Relaxed structures from a DFT study of GaEt3 adsorbed on TiN(111), with a full layer of NH in the places of the next N

They can include metastable forms and reference structures, such as a clean host or a free molecule. Learned potentials proposed many of the starting structures, and made any amorphous part.

A slab (C6GaH27N48O12Ti48), relaxed in r2SCAN+rVV10 with the first 48 atoms held:
142
Lattice="10.3475 0 0 -5.1737 8.9612 0 0 0 31" pbc="T T F"
O 1.725 0 5
O 6.898 0 5
O -0.862 1.494 5
O 4.311 1.494 5
O 1.725 2.987 5
O 6.898 2.987 5
O -0.862 4.481 5
O 4.311 4.481 5
O -3.449 5.974 5
O 1.725 5.974 5
O -0.862 7.468 5
O 4.311 7.468 5
Ti 3.449 0 5.95
Ti 8.623 0 5.95
Ti 0.862 1.494 5.95
Ti 6.036 1.494 5.95
Ti -1.725 2.987 5.95
Ti 3.449 2.987 5.95
Ti 0.862 4.481 5.95
Ti 6.036 4.481 5.95
Ti -1.725 5.974 5.95
Ti 3.449 5.974 5.95
Ti -4.311 7.468 5.95
Ti 0.862 7.468 5.95
N 0 0 7.17
N 5.174 0 7.17
N 2.587 1.494 7.17
N 7.761 1.494 7.17
N 0 2.987 7.17
N 5.174 2.987 7.17
N -2.587 4.481 7.17
N 2.587 4.481 7.17
N 0 5.974 7.17
N 5.174 5.974 7.17
N -2.587 7.468 7.17
N 2.587 7.468 7.17
Ti 1.725 0 8.389
Ti 6.898 0 8.389
Ti -0.862 1.494 8.389
Ti 4.311 1.494 8.389
Ti 1.725 2.987 8.389
Ti 6.898 2.987 8.389
Ti -0.862 4.481 8.389
Ti 4.311 4.481 8.389
Ti -3.449 5.974 8.389
Ti 1.725 5.974 8.389
Ti -0.862 7.468 8.389
Ti 4.311 7.468 8.389
N 3.447 0 9.612
N 8.627 -0.001 9.614
N 0.86 1.495 9.613
N 6.036 1.492 9.611
N 3.448 2.987 9.608
N 8.622 2.986 9.607
N 0.862 4.481 9.608
N 6.034 4.48 9.61
N -1.727 5.976 9.611
N 3.453 5.976 9.613
N -4.31 7.469 9.613
N 0.864 7.468 9.608
Ti 2.588 1.493 10.836
Ti 7.764 1.495 10.832
Ti -0.01 2.997 10.837
Ti 5.169 2.984 10.83
Ti 2.588 4.48 10.826
Ti 7.76 4.479 10.828
Ti 0.003 5.98 10.827
Ti 5.182 5.981 10.845
Ti -2.589 7.47 10.841
Ti 2.582 7.47 10.827
Ti -5.169 8.955 10.846
Ti 0.002 8.956 10.834
N 6.9 -0.001 12.049
N 4.311 1.493 12.048
N 1.723 2.99 12.044
N 6.899 2.984 12.047
N -0.867 4.481 12.046
N 4.308 4.481 12.045
N 1.725 5.977 12.044
N -0.867 7.47 12.048
N 9.482 1.493 12.052
N -3.452 5.982 12.056
N 4.333 7.468 12.068
N -3.449 8.95 12.066
Ti -1.724 5.936 13.232
Ti 3.446 0.03 13.279
Ti 8.625 -0.001 13.29
Ti 0.863 1.504 13.271
Ti 6.028 1.493 13.281
Ti 3.448 3.005 13.288
Ti 8.62 2.98 13.301
Ti 0.86 4.486 13.274
Ti 6.041 4.475 13.267
Ti 3.453 5.984 13.285
Ti 0.852 7.472 13.277
Ti -4.269 7.467 13.373
N 2.585 1.517 14.321
N 5.171 2.989 14.35
N 7.755 4.473 14.346
N -0.01 5.982 14.343
N 5.169 5.961 14.336
N 2.577 7.466 14.347
N -0.003 0.006 14.357
N 7.757 1.488 14.358
N 0 2.989 14.352
N 2.582 4.489 14.352
N -0.005 8.958 14.357
N -2.587 7.5 14.515
H -1.758 7.156 15.019
H 2.555 1.454 15.33
H 5.207 5.916 15.347
H -0.01 0.042 15.372
H 5.174 0 15.372
H 7.736 1.477 15.372
H 0.013 2.985 15.368
H 5.169 2.994 15.365
H 2.577 4.478 15.368
H 7.712 4.506 15.359
H 0.071 5.916 15.351
H 2.511 7.453 15.359
H 4.16 7.279 16.483
H -1.108 4.912 16.641
H 1.261 1.173 16.724
H 3.867 1.473 16.756
H -0.322 7.35 16.826
Ga -2.956 7.66 16.791
H 5.937 5.467 17.008
C 1.94 0.601 17.366
C -1.167 6.966 17.411
C 5.933 6.466 17.462
C 4.524 7.062 17.49
C 3.228 1.387 17.641
C -1.054 5.449 17.593
H 3.034 2.405 17.997
H 3.79 6.403 17.969
H 4.513 8.008 18.038
H -0.115 5.149 18.073
H -1.867 5.065 18.213
H 1.393 0.486 18.311
H 3.83 0.89 18.405
H -1.055 7.444 18.394
H 6.264 6.289 18.495

A slab (C6GaH27N48O12Ti48), relaxed in r2SCAN+rVV10 with the first 48 atoms held:
142
Lattice="10.3475 0 0 -5.1737 8.9612 0 0 0 31" pbc="T T F"
O 1.725 0 5
O 6.898 0 5
O -0.862 1.494 5
O 4.311 1.494 5
O 1.725 2.987 5
O 6.898 2.987 5
O -0.862 4.481 5
O 4.311 4.481 5
O -3.449 5.974 5
O 1.725 5.974 5
O -0.862 7.468 5
O 4.311 7.468 5
Ti 3.449 0 5.95
Ti 8.623 0 5.95
Ti 0.862 1.494 5.95
Ti 6.036 1.494 5.95
Ti -1.725 2.987 5.95
Ti 3.449 2.987 5.95
Ti 0.862 4.481 5.95
Ti 6.036 4.481 5.95
Ti -1.725 5.974 5.95
Ti 3.449 5.974 5.95
Ti -4.311 7.468 5.95
Ti 0.862 7.468 5.95
N 0 0 7.17
N 5.174 0 7.17
N 2.587 1.494 7.17
N 7.761 1.494 7.17
N 0 2.987 7.17
N 5.174 2.987 7.17
N -2.587 4.481 7.17
N 2.587 4.481 7.17
N 0 5.974 7.17
N 5.174 5.974 7.17
N -2.587 7.468 7.17
N 2.587 7.468 7.17
Ti 1.725 0 8.389
Ti 6.898 0 8.389
Ti -0.862 1.494 8.389
Ti 4.311 1.494 8.389
Ti 1.725 2.987 8.389
Ti 6.898 2.987 8.389
Ti -0.862 4.481 8.389
Ti 4.311 4.481 8.389
Ti -3.449 5.974 8.389
Ti 1.725 5.974 8.389
Ti -0.862 7.468 8.389
Ti 4.311 7.468 8.389
N 3.449 0 9.61
N 8.623 0.001 9.611
N 0.862 1.494 9.611
N 6.036 1.494 9.611
N -1.724 2.987 9.611
N 3.449 2.987 9.611
N 0.863 4.481 9.611
N 6.036 4.481 9.611
N -1.724 5.974 9.61
N 3.449 5.975 9.611
N -4.312 7.468 9.611
N 0.863 7.468 9.61
Ti 0.002 0 10.837
Ti 5.175 0.001 10.833
Ti 2.588 1.495 10.835
Ti 7.76 1.494 10.837
Ti 0.001 2.989 10.838
Ti 5.174 2.99 10.834
Ti -2.587 4.482 10.835
Ti 2.589 4.481 10.835
Ti 0 5.975 10.833
Ti 5.173 5.974 10.834
Ti -2.587 7.47 10.833
Ti 2.587 7.468 10.835
N -3.449 5.974 12.05
N 1.725 5.975 12.05
N -0.862 7.468 12.049
N 1.725 0 12.052
N 6.898 0 12.051
N -0.862 1.494 12.053
N 4.311 1.495 12.05
N 1.726 2.988 12.052
N 6.898 2.989 12.051
N -0.862 4.482 12.052
N 4.312 4.481 12.053
N 4.311 7.467 12.051
Ti 3.446 0.001 13.282
Ti 8.624 0.004 13.287
Ti 0.865 1.497 13.288
Ti 6.032 1.498 13.282
Ti -1.722 2.992 13.287
Ti 3.448 2.993 13.285
Ti 0.867 4.49 13.282
Ti 6.037 4.481 13.285
Ti -1.718 5.975 13.282
Ti 3.455 5.979 13.286
Ti -4.306 7.466 13.283
Ti 0.865 7.477 13.282
N 0.001 0.003 14.349
N 7.762 1.493 14.348
N -0.002 2.988 14.349
N 5.17 0.001 14.353
N 2.586 1.494 14.359
N 5.174 2.986 14.36
N -2.586 4.481 14.359
N 2.585 4.483 14.36
N 0.003 5.979 14.352
N 5.176 5.976 14.36
N -2.585 7.465 14.353
N 2.588 7.47 14.359
H 2.609 1.491 15.373
H 7.701 1.499 15.359
H 0.036 3.021 15.36
H 5.16 2.973 15.375
H 2.582 4.483 15.375
H 7.736 4.493 15.373
H 0.02 5.999 15.366
H 5.178 5.961 15.375
H -2.577 7.422 15.366
H 2.574 7.435 15.373
H 5.18 8.897 15.359
H -0.044 8.958 15.366
H 6.763 0.19 16.77
H -0.646 4.524 16.757
H -3.538 8.764 16.754
H 7.313 2.699 17.008
H 1.26 2.803 17.021
H 4.368 7.987 17.038
C 6.625 0.749 17.7
Ga -0.86 1.512 17.659
C -0.097 4.373 17.691
H 0.677 5.147 17.741
C -3.939 8.381 17.697
H 5.569 1.037 17.751
C 7.563 1.955 17.774
C 0.482 2.96 17.778
H -3.656 7.325 17.763
C 4.896 8.588 17.788
H 6.811 0.05 18.519
H -0.801 4.565 18.505
H -3.416 8.908 18.499
H 7.432 2.483 18.728
H 0.996 2.817 18.738
H 4.519 8.223 18.752

A slab (C6GaH27N48O12Ti48), relaxed in rev-vdW-DF2 with the first 48 atoms held:
142
Lattice="10.362 0 0 -5.181 8.9737 0 0 0 31.0434" pbc="T T F"
O 1.727 0 5.007
O 6.908 0 5.007
O -0.863 1.496 5.007
O 4.317 1.496 5.007
O 1.727 2.991 5.007
O 6.908 2.991 5.007
O -0.863 4.487 5.007
O 4.317 4.487 5.007
O -3.454 5.982 5.007
O 1.727 5.982 5.007
O -0.863 7.479 5.007
O 4.317 7.479 5.007
Ti 3.454 0 5.958
Ti 8.635 0 5.958
Ti 0.863 1.496 5.958
Ti 6.045 1.496 5.958
Ti -1.727 2.991 5.958
Ti 3.454 2.991 5.958
Ti 0.863 4.487 5.958
Ti 6.045 4.487 5.958
Ti -1.727 5.982 5.958
Ti 3.454 5.982 5.958
Ti -4.317 7.479 5.958
Ti 0.863 7.479 5.958
N 0 0 7.18
N 5.181 0 7.18
N 2.591 1.496 7.18
N 7.772 1.496 7.18
N 0 2.991 7.18
N 5.181 2.991 7.18
N -2.591 4.487 7.18
N 2.591 4.487 7.18
N 0 5.982 7.18
N 5.181 5.982 7.18
N -2.591 7.479 7.18
N 2.591 7.479 7.18
Ti 1.727 0 8.401
Ti 6.908 0 8.401
Ti -0.863 1.496 8.401
Ti 4.317 1.496 8.401
Ti 1.727 2.991 8.401
Ti 6.908 2.991 8.401
Ti -0.863 4.487 8.401
Ti 4.317 4.487 8.401
Ti -3.454 5.982 8.401
Ti 1.727 5.982 8.401
Ti -0.863 7.479 8.401
Ti 4.317 7.479 8.401
N 3.455 0.001 9.625
N 8.635 0.001 9.623
N 0.865 1.497 9.624
N 6.044 1.496 9.625
N -1.727 2.992 9.623
N 3.455 2.991 9.625
N 0.864 4.487 9.623
N 6.045 4.487 9.624
N -1.727 5.984 9.623
N 3.454 5.983 9.623
N -4.317 7.479 9.623
N 0.863 7.479 9.624
Ti 0.002 0.002 10.847
Ti 0.001 2.994 10.849
Ti -2.588 4.488 10.849
Ti 0 5.984 10.849
Ti 5.181 5.983 10.848
Ti 2.59 7.481 10.847
Ti 5.182 0.002 10.855
Ti 2.591 1.497 10.855
Ti 7.773 1.497 10.851
Ti 5.182 2.994 10.855
Ti 2.591 4.489 10.851
Ti -2.59 7.48 10.851
N 1.727 0.002 12.068
N 6.908 0.001 12.068
N -0.863 1.497 12.065
N 4.318 1.497 12.073
N 1.727 2.993 12.068
N 6.909 2.993 12.069
N -0.863 4.488 12.067
N 4.318 4.488 12.068
N -3.453 5.983 12.065
N 1.727 5.984 12.065
N -0.863 7.479 12.069
N 4.318 7.479 12.062
Ti 3.455 0.004 13.306
Ti 8.632 0.001 13.292
Ti 0.858 1.498 13.3
Ti 6.047 1.499 13.306
Ti -1.729 2.997 13.298
Ti 3.456 2.996 13.306
Ti 0.865 4.486 13.298
Ti 6.049 4.497 13.3
Ti -1.722 5.988 13.298
Ti 3.46 5.983 13.292
Ti -4.315 7.487 13.292
Ti 0.869 7.476 13.301
N 5.183 0.001 14.383
N 10.358 0 14.379
N 2.59 1.496 14.383
N 7.773 1.497 14.377
N -0.001 2.991 14.385
N 5.18 2.994 14.383
N -2.591 4.49 14.384
N 2.59 4.489 14.377
N 0.002 5.983 14.385
N 5.183 5.989 14.379
N -2.591 7.478 14.377
N 2.594 7.476 14.38
H 2.534 1.503 15.405
H 7.804 1.481 15.399
H -0.019 2.989 15.409
H 5.215 3.026 15.405
H -2.583 4.491 15.409
H 2.573 4.516 15.399
H 0 5.962 15.409
H 5.189 6.026 15.402
H -2.618 7.446 15.399
H 2.62 7.439 15.403
H 0.011 8.917 15.405
H 5.13 8.954 15.402
H 1.589 0.09 16.824
H 4.446 4.596 16.818
H 1.733 8.836 16.837
H 6.624 2.405 17.008
H 2.392 3.074 17.025
H -1.247 8.052 17.027
Ga 4.318 1.523 17.722
C 7.093 0.412 17.775
C 6.301 1.724 17.816
C 3.154 3.141 17.822
C 3.894 4.482 17.765
H 3.208 5.345 17.844
C -3.214 8.65 17.773
C -1.682 8.681 17.824
H 8.183 0.575 17.851
H -3.618 7.626 17.861
H 1.521 0.272 18.585
H 4.629 4.576 18.579
H 1.628 8.713 18.6
H 6.509 2.273 18.753
H 2.587 3.051 18.767
H -1.318 8.236 18.769

A slab (C6GaH27N48O12Ti48), relaxed in vdW-DF2 with the first 48 atoms held:
142
Lattice="10.6041 0 0 -5.3021 9.1834 0 0 0 31.7688" pbc="T T F"
O 1.768 0 5.124
O 7.069 0 5.124
O -0.883 1.531 5.124
O 4.418 1.531 5.124
O 1.768 3.061 5.124
O 7.069 3.061 5.124
O -0.883 4.592 5.124
O 4.418 4.592 5.124
O -3.535 6.122 5.124
O 1.768 6.122 5.124
O -0.883 7.653 5.124
O 4.418 7.653 5.124
Ti 3.534 0 6.098
Ti 8.837 0 6.098
Ti 0.883 1.531 6.098
Ti 6.186 1.531 6.098
Ti -1.768 3.061 6.098
Ti 3.534 3.061 6.098
Ti 0.883 4.592 6.098
Ti 6.186 4.592 6.098
Ti -1.768 6.122 6.098
Ti 3.534 6.122 6.098
Ti -4.418 7.653 6.098
Ti 0.883 7.653 6.098
N 0 0 7.348
N 5.302 0 7.348
N 2.651 1.531 7.348
N 7.953 1.531 7.348
N 0 3.061 7.348
N 5.302 3.061 7.348
N -2.651 4.592 7.348
N 2.651 4.592 7.348
N 0 6.122 7.348
N 5.302 6.122 7.348
N -2.651 7.653 7.348
N 2.651 7.653 7.348
Ti 1.768 0 8.597
Ti 7.069 0 8.597
Ti -0.883 1.531 8.597
Ti 4.418 1.531 8.597
Ti 1.768 3.061 8.597
Ti 7.069 3.061 8.597
Ti -0.883 4.592 8.597
Ti 4.418 4.592 8.597
Ti -3.535 6.122 8.597
Ti 1.768 6.122 8.597
Ti -0.883 7.653 8.597
Ti 4.418 7.653 8.597
N 3.535 0.001 9.848
N 8.837 0.001 9.846
N 0.885 1.531 9.847
N 6.185 1.531 9.848
N -1.767 3.062 9.847
N 3.535 3.061 9.848
N 0.884 4.592 9.847
N 6.186 4.591 9.847
N -1.767 6.123 9.847
N 3.535 6.123 9.846
N -4.418 7.654 9.846
N 0.883 7.654 9.847
Ti 0.002 0.002 11.099
Ti 5.303 0.002 11.106
Ti 2.651 1.532 11.107
Ti 7.955 1.532 11.102
Ti 0.001 3.064 11.1
Ti 5.303 3.063 11.107
Ti -2.649 4.592 11.1
Ti 2.651 4.594 11.102
Ti 0 6.123 11.1
Ti 5.302 6.123 11.099
Ti -2.651 7.653 11.103
Ti 2.651 7.656 11.099
N 1.767 0 12.346
N 7.07 0 12.346
N -0.883 1.532 12.343
N 1.767 3.062 12.345
N 7.071 3.062 12.345
N -0.883 4.592 12.345
N 4.419 4.593 12.346
N -3.534 6.122 12.343
N 1.767 6.123 12.343
N -0.884 7.652 12.345
N 4.419 7.654 12.341
N 4.419 1.531 12.351
Ti 3.536 0.004 13.619
Ti 8.834 0.001 13.609
Ti 0.878 1.533 13.613
Ti 6.188 1.533 13.619
Ti -1.769 3.067 13.612
Ti 3.538 3.065 13.619
Ti 0.885 4.59 13.613
Ti 6.191 4.602 13.613
Ti -1.762 6.128 13.613
Ti 3.541 6.122 13.609
Ti -4.416 7.662 13.609
Ti 0.89 7.65 13.613
N 5.303 -0.001 14.694
N 10.601 0 14.692
N 2.65 1.531 14.694
N 7.955 1.532 14.69
N 0 3.061 14.696
N 5.303 3.063 14.694
N -2.651 4.594 14.696
N 2.65 4.593 14.691
N 0.002 6.123 14.696
N 5.304 6.127 14.692
N -2.651 7.652 14.69
N 2.654 7.651 14.692
H 2.598 1.539 15.711
H 7.98 1.525 15.708
H -0.012 3.059 15.716
H 5.336 3.095 15.712
H -2.647 4.594 15.716
H 2.636 4.613 15.709
H 0.001 6.109 15.716
H 5.304 6.148 15.711
H -2.67 7.625 15.708
H 2.672 7.629 15.711
H 0.012 9.129 15.711
H 5.272 9.17 15.711
H 1.64 0.148 17.262
H 4.617 4.623 17.262
H 1.707 8.995 17.256
H 2.532 3.136 17.448
H -1.333 8.265 17.449
H 6.768 2.36 17.458
C 7.223 0.346 18.187
H 8.309 0.494 18.234
Ga 4.423 1.526 18.189
C 4.042 4.538 18.189
H 3.37 5.404 18.233
H -3.717 7.859 18.23
C -3.302 8.874 18.188
C 6.452 1.683 18.261
C 3.271 3.201 18.257
C -1.758 8.873 18.257
H 1.563 0.254 19.018
H 4.75 4.635 19.018
H 1.648 8.863 19.011
H 6.685 2.207 19.197
H 2.694 3.139 19.188
H -1.417 8.404 19.189
